Relaxed structures from a DFT study of one CO2 molecule in densified amorphous SiO2

They can include metastable forms, forms that only their symmetry keeps from distorting, and reference structures, such as a clean host or a free molecule. Many lattices were held, and may come from another functional. Learned potentials proposed many of the starting structures, and made any amorphous part.

A cell of the film with one added CO2 (1 C, 82 O and 40 Si atoms), relaxed in r2SCAN+rVV10:
123
Lattice="11.6422 0.1301 0.0149 0.13 11.452 -0.1312 0.0149 -0.1336 11.8548" pbc="T T T"
O 8.421 1.822 0.011
Si 2.749 4.321 -0.01
O 10.096 4.644 -0.007
Si 9.18 5.985 0.112
O 0.231 7.056 0.144
Si 2.81 1.504 0.28
Si 11.327 3.631 0.287
O 7.617 5.648 0.333
O 4.086 0.553 0.545
O 10.352 11.452 0.501
O 3.114 5.738 0.701
Si 5.693 11.443 0.724
O 3.195 2.992 0.829
O 0.778 9.517 0.801
Si 3.595 7.274 0.932
Si 6.705 4.479 1.011
O 1.56 0.917 1.119
O 5.206 7.385 1.07
Si 6.323 8.542 1.291
O 9.652 6.806 1.437
Si 7.864 1.879 1.531
O 5.62 10.012 1.521
O 6.477 1.053 1.665
Si 11.246 7.032 1.66
O 7.679 3.446 1.796
O 11.274 3.275 1.878
Si 10.158 11.518 2.096
O 5.712 4.855 2.248
O 0.278 5.588 2.281
O 2.958 7.913 2.28
O 9.026 1.322 2.507
Si 1.388 0.336 2.607
O 7.201 8.088 2.57
O 2.465 10.511 2.603
O 9.444 10.222 2.737
O 11.459 8.157 2.779
O 11.483 0.127 2.91
Si 11.367 4.412 3.051
Si 2.818 9.13 3.344
O 1.84 1.451 3.679
Si 5.882 4.354 3.798
O 9.942 4.634 3.762
O 5.784 2.744 4.055
O 0.898 3.894 4.077
Si 7.609 7.938 4.133
O 4.19 9.463 4.137
Si 0.151 8.207 4.34
O 7.333 4.762 4.353
O 8.804 6.871 4.399
O 1.665 8.772 4.423
Si 9.399 10.157 4.37
O 10.994 2.129 4.592
Si 0.928 2.387 4.631
O 4.689 5.063 4.613
Si 8.811 5.273 4.715
O 8.063 9.363 4.741
O 5.411 0.247 4.91
O 10.708 9.386 4.931
O 9.144 0.214 5.062
O 6.377 7.511 5.06
O 0.102 6.833 5.215
Si 5.443 1.819 5.335
Si 4.556 10.519 5.313
Si 10.206 1.253 5.684
O 2.332 5.468 5.678
O 4.002 2.258 5.92
Si 3.897 5.69 5.854
O 3.221 11.269 5.887
O 4.05 7.306 5.977
O 1.506 2.185 6.111
O 9.075 4.865 6.271
Si 5.482 7.982 6.311
O 11.367 0.379 6.379
Si 1.042 6.151 6.354
O 5.309 9.592 6.438
Si 2.828 1.349 6.545
O 6.417 2.019 6.596
O 9.466 2.259 6.687
O 0.301 4.937 7.102
O 4.492 5.117 7.268
Si 9.136 3.682 7.388
O 1.462 7.244 7.467
O 6.018 7.249 7.68
O 0.619 9.693 7.659
Si 11.386 11.158 7.702
O 9.79 10.738 7.776
O 2.761 1.275 8.145
Si 6.767 2.179 8.164
O 7.762 3.455 8.199
Si 5.136 6.079 8.419
Si 1.23 8.472 8.481
O 7.448 0.772 8.58
O 10.195 3.972 8.567
Si 0.084 4.344 8.589
O 0.272 0.657 8.848
Si 8.642 11.091 8.871
O 1.081 3.145 8.968
O 2.649 8.956 9.106
Si 1.557 1.61 9.18
O 5.562 2.549 9.211
O 3.984 6.792 9.298
O 7.806 9.774 9.364
O 5.907 5.137 9.475
O 0.139 8.066 9.633
O 0.255 5.511 9.689
Si 3.804 8.241 9.977
O 5.224 9.028 9.956
O 9.518 0.228 10.101
Si 5.249 3.824 10.184
O 3.649 4.07 10.456
Si 11.292 6.911 10.493
Si 6.668 9.553 10.503
O 2.286 1.43 10.616
O 1.036 10.498 10.628
O 9.663 6.743 10.668
O 6.431 11.022 11.155
O 11.011 2.139 11.307
Si 9.836 1.025 11.419
O 3.228 8.051 11.486
O 5.93 3.633 11.648
C 0.911 9.936 11.639
O 1.145 3.987 11.706
O 7.16 8.567 11.729

A cell of the film with one added CO2 (1 C, 82 O and 40 Si atoms), relaxed in r2SCAN+rVV10:
123
Lattice="11.6422 0.1301 0.0149 0.13 11.452 -0.1312 0.0149 -0.1336 11.8548" pbc="T T T"
O 8.323 1.915 0.004
Si 2.714 4.347 -0.014
O 10.07 4.723 -0.041
Si 9.174 6.07 0.127
O 0.246 7.179 0.208
Si 2.77 1.529 0.295
Si 11.272 3.689 0.29
O 7.605 5.734 0.329
O 10.194 11.454 0.381
O 4.021 0.567 0.628
O 3.086 5.767 0.68
O 3.174 3.021 0.822
Si 5.643 11.489 0.783
Si 6.669 4.571 0.99
Si 3.547 7.303 0.951
O 1.474 0.989 1.083
O 5.159 7.436 1.064
Si 6.284 8.577 1.309
Si 7.795 1.958 1.53
O 9.652 6.837 1.481
O 5.61 10.055 1.573
O 6.414 1.128 1.699
Si 11.242 7.094 1.705
O 7.622 3.527 1.795
O 11.17 3.361 1.878
Si 10.051 11.535 1.988
O 5.666 4.946 2.223
O 2.925 7.86 2.345
O 0.263 5.658 2.36
O 2.263 10.377 2.371
Si 1.29 0.283 2.505
O 8.981 1.372 2.458
O 7.165 8.067 2.559
O 9.329 10.279 2.692
O 11.38 0.106 2.776
O 11.455 8.259 2.785
Si 11.344 4.453 3.076
Si 2.732 9.154 3.308
O 1.773 1.299 3.669
Si 5.834 4.434 3.77
O 9.954 4.681 3.863
O 5.712 2.825 4.018
O 0.905 3.819 4.01
Si 7.558 7.976 4.127
O 4.088 9.632 4.053
O 7.298 4.824 4.312
Si 9.302 10.236 4.325
O 8.771 6.93 4.428
Si 11.736 8.434 4.381
O 1.61 8.87 4.447
O 10.954 2.074 4.554
Si 0.889 2.315 4.573
O 4.646 5.127 4.606
Si 8.763 5.327 4.735
O 7.962 9.439 4.663
O 5.369 0.343 4.915
O 10.614 9.474 4.905
O 6.328 7.537 5.05
O 9.067 0.268 5.085
Si 5.383 1.921 5.315
O 11.665 7.093 5.307
Si 4.502 10.606 5.279
O 2.224 5.597 5.547
Si 10.146 1.296 5.703
Si 3.786 5.786 5.784
O 3.939 2.332 5.913
O 3.968 7.401 5.863
O 3.187 11.332 5.912
O 1.446 2.185 6.067
O 8.95 4.946 6.312
Si 5.401 8.037 6.267
Si 1.002 6.239 6.382
O 5.259 9.648 6.366
O 11.274 0.457 6.488
Si 2.78 1.411 6.547
O 6.367 2.201 6.555
O 9.437 2.365 6.662
O 0.354 4.977 7.143
O 8.237 8.343 7.108
O 4.259 5.232 7.251
Si 9.086 3.753 7.417
O 1.511 7.281 7.516
C 9.196 7.796 7.47
O 0.581 9.676 7.61
O 5.832 7.307 7.667
O 10.158 7.241 7.83
Si 11.35 11.14 7.762
O 9.771 10.667 7.865
O 2.693 1.363 8.143
Si 6.713 2.212 8.135
O 7.756 3.441 8.273
O 7.323 0.731 8.409
Si 4.951 6.147 8.408
Si 1.241 8.528 8.507
O 10.148 4.107 8.571
Si 11.697 4.547 8.645
Si 8.565 11.159 8.845
O 0.301 0.522 8.99
O 0.942 3.124 9.019
Si 1.506 1.613 9.216
O 5.524 2.567 9.209
O 2.621 9.1 9.157
O 5.784 5.172 9.386
O 3.874 6.872 9.368
O 7.784 9.861 9.453
O 0.255 5.584 9.738
O 0.209 8.17 9.716
O 9.382 0.54 9.962
Si 3.741 8.335 10.042
O 5.185 9.082 10.006
Si 5.192 3.863 10.153
O 3.589 4.08 10.438
Si 11.323 7.012 10.543
O 2.284 1.421 10.619
Si 6.62 9.622 10.556
O 9.687 6.866 10.721
O 6.367 11.088 11.204
O 10.945 2.192 11.332
Si 9.73 1.121 11.38
O 3.166 8.129 11.548
O 5.899 3.742 11.614
O 1.108 4.015 11.732
O 7.129 8.624 11.758

A cell of the film with one added CO2 (1 C, 82 O and 40 Si atoms), relaxed in r2SCAN+rVV10:
123
Lattice="11.6422 0.1301 0.0149 0.13 11.452 -0.1312 0.0149 -0.1336 11.8548" pbc="T T T"
O 8.459 1.631 -0.003
Si 2.763 4.271 -0.028
Si 9.22 5.986 0.101
O 0.272 7.207 0.155
Si 2.778 1.465 0.313
Si 11.32 3.606 0.254
O 7.655 5.657 0.343
O 10.469 11.382 0.597
O 4.009 0.488 0.675
O 3.161 5.679 0.673
O 3.214 2.954 0.82
Si 5.644 11.42 0.768
Si 3.622 7.213 0.921
Si 6.756 4.462 0.998
O 1.463 0.963 1.102
O 5.225 7.355 1.138
Si 6.336 8.529 1.311
O 9.708 6.772 1.439
Si 7.87 1.814 1.494
O 6.442 1.064 1.649
O 5.636 9.992 1.563
O 7.765 3.4 1.689
Si 11.292 7.059 1.656
O 11.216 3.287 1.842
O 0.338 5.602 2.243
Si 10.139 11.477 2.16
O 5.793 4.755 2.282
O 2.905 7.794 2.254
O 2.2 10.312 2.305
Si 1.313 0.265 2.539
O 8.985 1.266 2.526
O 7.281 8.097 2.539
O 11.486 8.181 2.786
O 9.433 10.188 2.808
O 11.438 0.125 3.008
Si 11.425 4.414 3.001
Si 2.712 9.084 3.207
O 1.879 1.288 3.662
Si 5.979 4.241 3.825
O 10.042 4.66 3.786
O 1.013 3.806 3.911
O 4.076 9.605 3.895
O 5.978 2.632 4.136
Si 7.647 7.939 4.105
O 7.411 4.736 4.366
O 8.844 6.88 4.374
Si 0.162 8.197 4.365
O 1.674 8.774 4.411
Si 9.415 10.149 4.442
O 11.056 2.136 4.608
Si 1.004 2.334 4.552
O 4.707 4.831 4.617
Si 8.884 5.291 4.707
O 8.078 9.339 4.772
O 6.361 7.479 4.938
O 5.419 0.169 4.957
O 10.726 9.365 4.984
O 9.221 0.212 5.133
O 0.144 6.817 5.233
Si 4.413 10.51 5.181
Si 5.563 1.728 5.413
Si 10.265 1.293 5.727
O 2.282 5.313 5.67
O 3.994 7.121 5.729
Si 3.856 5.507 5.789
O 3.152 11.314 5.816
O 4.141 2.228 5.996
O 1.621 2.272 6.024
Si 5.363 7.858 6.132
O 4.992 9.421 6.248
O 9.167 4.951 6.271
Si 1.074 6.119 6.377
O 11.44 0.488 6.484
Si 2.873 1.387 6.533
O 6.545 1.825 6.689
O 9.505 2.339 6.678
O 7.231 10.445 7.015
O 0.309 4.957 7.179
O 4.421 5.056 7.256
Si 9.171 3.764 7.377
O 1.566 7.229 7.452
O 5.901 7.214 7.54
O 0.659 9.649 7.567
C 6.261 10.809 7.557
Si 11.451 11.127 7.735
O 9.851 10.752 7.797
O 2.742 1.314 8.123
O 7.737 3.593 8.093
O 5.345 11.243 8.139
Si 6.883 2.226 8.227
Si 5.056 6.071 8.361
Si 1.272 8.468 8.452
O 10.175 4.029 8.613
Si 0.082 4.353 8.659
O 7.751 0.999 8.842
O 0.379 0.483 8.99
O 1.005 3.08 9.014
Si 8.765 11.108 8.956
Si 1.575 1.569 9.211
O 5.633 2.585 9.215
O 3.908 6.816 9.213
O 2.63 9.017 9.164
O 5.854 5.189 9.452
O 7.838 9.851 9.466
O 0.153 8.085 9.577
O 0.298 5.526 9.754
O 5.269 8.953 9.926
Si 3.806 8.241 9.966
O 9.726 0.003 10.203
Si 5.255 3.85 10.168
O 3.644 4.025 10.426
Si 11.335 6.971 10.506
Si 6.658 9.559 10.538
O 2.336 1.361 10.622
O 9.707 6.781 10.685
O 6.314 11.009 11.17
O 11.017 2.095 11.309
Si 9.931 0.9 11.477
O 3.292 8.002 11.484
O 5.937 3.684 11.632
O 1.158 3.942 11.704
O 7.155 8.567 11.746
O 10.132 4.505 11.774

A cell of the film with one added CO2 (1 C, 82 O and 40 Si atoms), relaxed in r2SCAN+rVV10:
123
Lattice="11.6234 0.0906 0.259 0.0904 11.5433 0.0613 0.2577 0.0602 11.6599" pbc="T T T"
Si 0.667 8.52 0.198
O 11.216 9.819 0.337
O 5.49 3.909 0.694
O 4.142 6.855 0.795
O 1.094 3.178 1.018
O 9.692 5.782 1.033
O 8.384 1.229 1.165
Si 3.617 0.423 1.315
O 6.874 9.18 1.307
O 4.857 1.462 1.468
O 0.519 7.537 1.461
Si 4.895 3.026 1.916
O 4.096 10.531 1.972
O 2.333 1.05 2.085
O 9.653 3.322 2.231
Si 1.944 2.617 2.277
O 3.364 3.429 2.306
Si 9.315 4.918 2.351
Si 4.172 6.8 2.426
Si 9.131 1.816 2.477
O 7.73 5.079 2.591
O 9.121 9.815 2.57
Si 7.487 9.649 2.731
O 10.301 0.696 2.768
O 2.636 6.417 2.814
Si 1.407 7.479 2.818
O 1.997 8.982 2.874
O 5.274 5.83 3.071
O 4.463 8.264 3.083
Si 3.483 9.553 3.082
O 5.83 3.329 3.207
O 6.921 11.058 3.387
Si 6.448 4.806 3.525
Si 10.036 10.787 3.509
O 1.07 2.729 3.623
O 10.139 5.527 3.588
O 8.092 1.788 3.749
O 7.091 8.504 3.809
O 0.489 7.062 4.044
O 11.326 10.121 4.179
O 3.339 10.432 4.411
Si 7.635 0.396 4.473
Si 10.777 6.42 4.762
O 9.091 11.111 4.787
O 6.957 4.956 5.046
O 0.823 0.454 5.06
Si 0.908 2.066 5.095
O 9.767 7.58 5.263
Si 6.475 8.655 5.292
Si 0.258 10.542 5.366
O 5.512 9.912 5.559
O 4.297 0.828 5.724
Si 4.173 10.783 5.731
O 5.714 7.309 5.755
O 6.999 0.488 5.939
O 1.194 9.341 5.875
O 2.195 2.458 5.969
O 11.213 2.788 6.041
O 11.124 5.445 5.999
O 7.723 8.878 6.29
O 4.568 3.325 6.428
O 3.267 7.855 6.378
O 8.956 3.965 6.47
Si 7.685 4.963 6.495
Si 3.617 2.025 6.566
Si 8.899 7.822 6.606
Si 10.552 4.108 6.699
O 10.811 10.822 6.815
Si 2.338 9.04 6.946
O 8.261 6.397 7.013
Si 4.662 7.313 6.989
O 3.293 10.355 7.032
O 4.331 5.814 7.412
Si 7.114 0.145 7.529
Si 4.989 4.369 7.589
O 6.589 4.525 7.582
O 9.754 8.547 7.772
Si 9.964 10.151 8.009
O 3.452 1.547 8.115
O 8.565 10.954 8.062
O 6.896 1.63 8.151
O 5.248 8.222 8.203
O 6.014 10.748 8.192
O 0.515 1.457 8.327
O 10.932 4.231 8.267
O 9.818 1.758 8.428
O 1.757 8.581 8.373
C 10.979 1.663 8.51
O 0.96 6.044 8.642
O 4.37 3.795 8.96
Si 5.486 9.535 9.14
Si 1.679 7.302 9.357
O 10.799 10.275 9.378
Si 3.88 2.332 9.463
Si 11.419 5.155 9.498
Si 6.725 2.003 9.713
O 4.045 9.941 9.764
O 6.976 3.55 10.045
O 3.171 7.044 9.955
O 5.19 1.647 10.143
O 10.112 5.914 10.095
O 1.466 11.014 10.103
O 6.579 9.205 10.322
O 0.505 4.161 10.387
O 7.837 1.145 10.453
O 2.654 2.577 10.476
O 5.343 5.674 10.45
O 0.676 7.644 10.569
Si 2.875 10.467 10.742
Si 11.504 10.879 10.697
O 10.508 0.64 11.049
Si 6.456 4.672 11.07
Si 3.932 6.156 11.085
Si 1.831 3.763 11.222
Si 9.159 6.313 11.348
O 8.738 7.883 11.284
Si 8.915 0.511 11.434
O 2.86 4.995 11.442
O 7.765 5.516 11.402
O 8.697 10.478 11.403
O 3.434 0.168 11.465
Si 7.757 9.17 11.456
O 2.417 9.244 11.73

A cell of the film with one added CO2 (1 C, 82 O and 40 Si atoms), relaxed in r2SCAN+rVV10:
123
Lattice="11.6234 0.0906 0.259 0.0904 11.5433 0.0613 0.2577 0.0602 11.6599" pbc="T T T"
Si 0.642 8.642 0.199
O 11.25 9.989 0.334
O 5.378 3.955 0.721
O 4.174 6.921 0.726
O 1.051 3.194 1.017
O 8.425 1.267 1.141
O 9.644 5.797 1.08
Si 3.576 0.447 1.296
O 6.847 9.242 1.3
O 4.801 1.496 1.476
O 0.466 7.69 1.48
Si 4.811 3.054 1.947
O 4.064 10.548 1.925
O 2.273 1.043 2.06
Si 1.867 2.603 2.286
O 9.695 3.337 2.265
O 3.279 3.422 2.364
Si 9.293 4.918 2.395
Si 4.18 6.843 2.361
Si 9.17 1.824 2.467
O 9.104 9.829 2.524
O 7.701 5.019 2.601
O 10.329 0.682 2.74
O 2.625 6.483 2.664
Si 7.479 9.669 2.725
Si 1.398 7.529 2.798
O 2.013 9.019 2.936
O 5.261 5.857 3.033
O 4.482 8.292 3.052
Si 3.508 9.586 3.076
O 5.755 3.342 3.234
O 6.924 11.067 3.411
Si 6.405 4.809 3.528
Si 10.048 10.768 3.462
O 0.952 2.658 3.616
O 8.12 1.792 3.73
O 10.059 5.562 3.654
O 7.121 8.499 3.792
O 0.519 6.992 4.01
O 11.296 9.999 4.108
O 3.445 10.491 4.396
Si 7.676 0.405 4.469
Si 10.831 6.363 4.815
O 9.13 11.113 4.754
O 0.727 0.327 4.992
O 6.933 4.949 5.05
O 2.632 5.194 5.042
Si 0.881 1.923 5.066
Si 6.536 8.629 5.288
Si 0.242 10.386 5.301
O 9.929 7.541 5.457
O 5.583 9.881 5.586
O 2.287 2.197 5.785
O 5.747 7.306 5.757
O 1.278 9.254 5.778
Si 4.252 10.753 5.751
O 7.081 0.517 5.948
O 4.464 0.769 5.852
O 11.225 5.303 5.974
C 2.31 4.857 6.108
O 11.294 2.663 6.175
O 7.795 8.834 6.271
O 4.547 3.3 6.442
O 9.008 3.914 6.385
Si 7.723 4.896 6.468
O 3.293 7.774 6.469
Si 3.653 1.956 6.573
Si 10.594 4.009 6.731
Si 8.926 7.769 6.701
O 10.809 10.579 6.76
Si 2.356 8.998 6.932
O 8.263 6.332 7.025
Si 4.738 7.303 7.026
O 3.319 10.306 7.01
O 2.006 4.487 7.176
Si 7.165 0.192 7.537
O 4.5 5.792 7.451
Si 5.067 4.309 7.601
O 6.67 4.381 7.565
O 9.635 8.517 7.949
Si 9.966 10.121 8.041
O 3.366 1.565 8.131
O 8.655 11.073 8.073
O 6.912 1.672 8.163
O 5.306 8.24 8.222
O 6.083 10.764 8.186
O 10.829 4.184 8.32
O 1.699 8.614 8.35
O 0.733 6.165 8.665
O 4.43 3.758 8.967
Si 5.521 9.571 9.141
Si 1.564 7.356 9.362
O 10.844 10.293 9.369
Si 3.859 2.333 9.473
Si 11.313 5.155 9.523
Si 6.703 2.024 9.732
O 4.067 9.987 9.735
O 3.067 7.031 9.921
O 1.49 11.114 10.024
O 5.172 1.62 10.127
O 6.946 3.56 10.123
O 9.991 5.859 10.146
O 6.6 9.252 10.33
O 7.825 1.157 10.443
O 0.496 4.221 10.392
O 5.284 5.677 10.415
O 2.642 2.632 10.481
O 0.609 7.754 10.592
Si 11.528 10.988 10.645
Si 2.88 10.527 10.69
O 10.501 0.734 10.95
Si 6.381 4.701 11.107
Si 3.886 6.192 11.057
Si 1.806 3.807 11.235
O 8.726 7.906 11.33
O 3.422 0.223 11.432
Si 8.935 0.55 11.405
Si 9.086 6.322 11.407
O 8.73 10.508 11.4
O 2.835 5.034 11.487
O 7.662 5.575 11.482
Si 7.77 9.213 11.467
O 2.41 9.315 11.685

A cell of the film with one added CO2 (1 C, 82 O and 40 Si atoms), relaxed in r2SCAN+rVV10:
123
Lattice="11.6234 0.0906 0.259 0.0904 11.5433 0.0613 0.2577 0.0602 11.6599" pbc="T T T"
Si 0.676 8.52 0.191
O 11.208 9.801 0.332
O 5.485 3.934 0.717
O 4.195 6.88 0.804
O 1.107 3.219 1.014
O 9.709 5.746 0.988
O 8.308 1.195 1.19
Si 3.597 0.447 1.318
O 6.84 9.123 1.338
O 4.842 1.485 1.466
O 0.55 7.535 1.453
Si 4.89 3.045 1.936
O 4.084 10.546 1.951
O 2.323 1.076 2.103
O 9.627 3.295 2.214
Si 1.936 2.644 2.282
O 3.361 3.446 2.339
Si 9.319 4.9 2.314
Si 4.206 6.818 2.437
Si 9.099 1.794 2.474
O 7.737 5.086 2.567
O 9.107 9.783 2.571
O 10.271 0.671 2.746
Si 7.475 9.613 2.747
O 2.668 6.431 2.812
Si 1.428 7.48 2.817
O 2.01 8.986 2.883
O 5.301 5.852 3.101
O 4.482 8.288 3.089
Si 3.494 9.57 3.075
O 5.836 3.343 3.22
O 6.912 11.028 3.397
Si 6.476 4.815 3.532
O 10.153 5.519 3.541
Si 10.024 10.763 3.5
O 1.026 2.749 3.602
O 8.08 1.769 3.761
O 7.095 8.474 3.835
O 0.498 7.046 4.028
O 11.324 10.107 4.163
O 3.367 10.461 4.397
Si 7.632 0.371 4.477
Si 10.779 6.4 4.73
O 9.087 11.085 4.784
O 0.84 0.445 5.012
O 7.025 4.944 5.046
Si 0.894 2.056 5.065
O 9.769 7.557 5.243
Si 6.481 8.641 5.316
Si 0.27 10.538 5.342
O 5.519 9.9 5.574
O 4.322 0.84 5.733
Si 4.193 10.796 5.724
O 5.721 7.296 5.787
O 7.002 0.472 5.945
O 2.2 2.463 5.905
O 1.213 9.343 5.858
O 11.212 2.754 6.043
O 11.118 5.409 5.953
O 7.734 8.868 6.304
O 4.565 3.339 6.432
O 3.267 7.858 6.38
Si 3.606 2.042 6.539
Si 7.713 4.957 6.518
O 8.975 3.943 6.565
Si 8.923 7.818 6.599
Si 10.587 4.083 6.703
O 10.84 10.828 6.798
Si 2.352 9.058 6.939
O 8.291 6.394 7.024
Si 4.655 7.315 7.007
O 3.303 10.374 7.018
O 4.324 5.819 7.439
Si 7.131 0.133 7.531
Si 4.99 4.376 7.599
O 6.59 4.537 7.586
O 9.787 8.561 7.743
Si 9.994 10.167 7.993
O 3.36 1.583 8.085
O 8.598 10.977 8.055
O 6.92 1.618 8.164
O 11.038 4.261 8.248
O 5.217 8.238 8.219
O 6.037 10.741 8.209
O 1.8 8.634 8.39
O 10.13 1.713 8.54
O 1.007 6.109 8.589
O 4.371 3.788 8.964
Si 5.46 9.55 9.156
Si 3.83 2.336 9.438
C 9.918 2.425 9.441
Si 1.723 7.338 9.353
O 10.798 10.253 9.38
Si 11.472 5.228 9.47
Si 6.654 1.93 9.728
O 4.023 10.006 9.756
O 10.152 5.986 10.04
O 3.204 7.063 9.973
O 5.11 1.575 10.091
O 6.888 3.472 10.061
O 1.424 11.079 10.102
O 9.677 3.122 10.348
O 0.571 4.289 10.389
O 6.523 9.188 10.355
O 7.735 1.035 10.482
O 2.618 2.605 10.457
O 5.38 5.685 10.451
O 0.705 7.642 10.562
Si 2.841 10.517 10.731
Si 11.468 10.874 10.701
O 10.431 0.584 11.099
Si 6.458 4.642 11.068
Si 3.979 6.179 11.097
Si 1.859 3.818 11.229
O 7.818 5.421 11.336
Si 9.173 6.279 11.305
O 8.678 7.829 11.283
O 8.661 10.409 11.444
O 3.383 0.21 11.476
Si 8.838 0.444 11.481
O 2.932 5.004 11.472
Si 7.706 9.114 11.479
O 2.407 9.28 11.71

A cell of the film with one added CO2 (1 C, 82 O and 40 Si atoms), relaxed in r2SCAN+rVV10:
123
Lattice="11.6234 0.0906 0.259 0.0904 11.5433 0.0613 0.2577 0.0602 11.6599" pbc="T T T"
Si 0.619 8.688 0.152
O 11.27 10.063 0.305
O 0.499 5.506 0.42
O 5.469 3.892 0.735
O 3.988 6.593 0.843
O 1.128 2.812 0.861
O 8.456 1.355 1.119
O 9.494 5.915 1.242
Si 3.736 0.303 1.284
O 6.943 9.198 1.292
O 4.915 1.404 1.441
C 0.386 5.136 1.516
O 0.365 7.83 1.482
Si 4.849 2.96 1.91
O 4.253 10.418 1.928
O 2.42 0.824 2.079
Si 1.93 2.361 2.212
O 3.281 3.286 2.245
O 9.519 3.483 2.393
Si 9.097 1.921 2.5
Si 9.038 5.053 2.538
Si 3.987 6.69 2.466
O 0.282 4.786 2.621
O 7.436 5.101 2.608
O 9.151 9.899 2.558
Si 7.526 9.678 2.724
O 10.288 0.814 2.793
O 2.411 6.504 2.817
Si 1.26 7.658 2.825
O 2.003 9.08 2.844
O 4.422 8.152 3.038
Si 3.539 9.507 3.039
O 4.963 5.676 3.24
O 5.699 3.238 3.264
O 6.923 11.069 3.38
O 1.04 2.43 3.55
Si 10.052 10.88 3.501
Si 6.231 4.739 3.615
O 8.021 1.821 3.731
O 9.63 5.795 3.846
O 7.15 8.531 3.813
O 0.278 7.188 3.975
O 11.346 10.172 4.123
O 3.405 10.388 4.36
Si 7.62 0.421 4.461
O 9.102 11.182 4.779
Si 10.669 6.497 4.873
Si 0.896 1.954 5.094
O 6.838 4.89 5.098
O 0.827 0.35 5.232
Si 6.526 8.663 5.297
Si 0.258 10.421 5.365
O 4.31 0.813 5.596
O 5.548 9.906 5.556
O 5.778 7.304 5.742
O 9.922 7.691 5.651
Si 4.197 10.762 5.689
O 1.249 9.238 5.811
O 6.991 0.513 5.929
O 2.203 2.438 5.901
O 11.164 5.363 5.915
O 11.218 2.724 6.029
O 7.729 8.901 6.343
Si 3.65 2.01 6.45
O 4.574 3.335 6.356
O 8.95 3.956 6.386
O 3.344 7.819 6.357
Si 7.662 4.924 6.498
Si 10.55 4.056 6.654
O 10.748 10.524 6.749
Si 8.841 7.837 6.824
Si 2.38 8.978 6.913
O 8.194 6.371 7.045
Si 4.736 7.295 6.986
O 3.303 10.324 6.982
O 4.408 5.8 7.426
Si 7.148 0.204 7.518
Si 5.009 4.326 7.564
O 6.613 4.436 7.612
O 3.549 1.453 7.975
O 6.93 1.696 8.124
O 9.505 8.575 8.105
Si 9.935 10.16 8.074
O 8.654 11.144 8.066
O 10.807 4.194 8.245
O 5.324 8.209 8.198
O 6.087 10.761 8.181
O 1.792 8.484 8.331
O 0.83 6.003 8.745
O 4.359 3.713 8.903
Si 5.551 9.541 9.119
Si 3.93 2.213 9.346
O 10.885 10.381 9.341
Si 1.578 7.278 9.394
Si 11.361 4.999 9.532
Si 6.76 2.028 9.698
O 4.078 9.916 9.69
O 1.552 11.126 10.013
O 5.237 1.594 10.084
O 6.981 3.56 10.1
O 3.014 6.907 10.063
O 0.538 3.842 10.201
O 2.634 2.288 10.28
O 10.125 5.728 10.307
O 6.642 9.256 10.315
O 7.895 1.178 10.404
O 5.303 5.634 10.439
O 0.57 7.823 10.529
Si 11.578 11.056 10.622
Si 2.924 10.483 10.666
O 10.546 0.794 10.948
Si 1.85 3.458 11.065
Si 6.424 4.676 11.111
Si 3.849 5.958 11.079
O 2.971 4.615 11.285
O 8.791 7.91 11.254
O 3.569 0.102 11.428
Si 8.982 0.593 11.405
O 7.694 5.579 11.444
Si 9.118 6.323 11.438
Si 7.833 9.22 11.441
O 8.764 10.546 11.409
O 2.416 9.287 11.656
